Relaxed point defects in Na2BiS2 (P-1)

Each is one defect in a periodic cell, named by the atoms that it adds and removes. Nearby atoms may have rearranged, and its site needn't be the most stable one. Unless it was free, the lattice is the bulk crystal's, which may come from another functional.

One Bi vacancy (Bi11Na24S24, net moment 0.5 μB), relaxed in r2SCAN+rVV10:
59
Lattice="-4.5418 -2.6658 9.8168 -10.487 -1.9261 -4.5141 -14.4705 -15.1876 -4.3462" pbc="T T T"
Na -18.325 -14.655 -6.09
S -20.717 -13.229 -5.6
Na -13.535 -5.371 -5.265
Na -15.647 -11.695 -5.164
S -18.031 -9.937 -4.761
Bi -13.64 -9.034 -4.843
Bi -23.674 -15.99 -4.438
S -15.357 -7.257 -4.262
S -16.242 -14.131 -4.027
Bi -20.965 -14.802 -3.616
Na -19.467 -11.782 -3.382
Na -9.606 -4.883 -3.327
S -13.979 -10.634 -2.903
Na -17.551 -16.068 -2.521
S -23.962 -17.483 -2.4
Na -16.299 -9.218 -2.447
S -12.093 -5.164 -2.39
Na -6.348 -2.558 -2.407
Na -14.504 -6.093 -2.044
Na -6.376 -6.026 -1.908
Na -15.775 -12.596 -1.72
S -18.034 -11.029 -1.05
S -8.384 -4.293 -0.953
Na -12.771 -10.146 -0.405
S -17.02 -14.616 -0.184
S -14.955 -8.061 -0.187
Na -11.181 -3.533 -0.233
Bi -11.829 -6.99 -0.091
S -5.065 -1.546 -0.075
Na -22.852 -16.515 0.038
Bi -21.075 -13.654 0.243
Bi -8.906 -6.119 0.722
S -14.395 -11.963 0.838
Bi -18.22 -12.666 0.887
Na -18.638 -16.242 1.218
Na -6.872 -3.293 1.199
Na -16.483 -9.87 1.323
S -12.814 -5.252 1.439
S -11.435 -8.845 1.868
S -21.22 -15.289 2.188
Na -15.563 -13.812 2.611
Na -23.539 -13.906 2.763
Na -13.397 -10.649 3.139
Na -13.165 -7.34 3.331
Na -11.425 -3.838 3.568
S -5.79 -2.535 3.711
S -17.63 -15.361 3.818
S -15.49 -8.873 3.827
Na -10.07 -8.202 4.235
Bi -18.848 -17.55 4.321
Bi -8.308 -5.23 4.751
S -14.565 -12.609 4.908
S -12.965 -5.393 5.424
S -11.948 -9.754 5.602
Bi -5.48 -4.212 5.576
S -9.625 -3.336 5.753
Bi -15.616 -10.4 5.886
Na -16.071 -14.626 6.226
S -8.789 -6.994 6.502
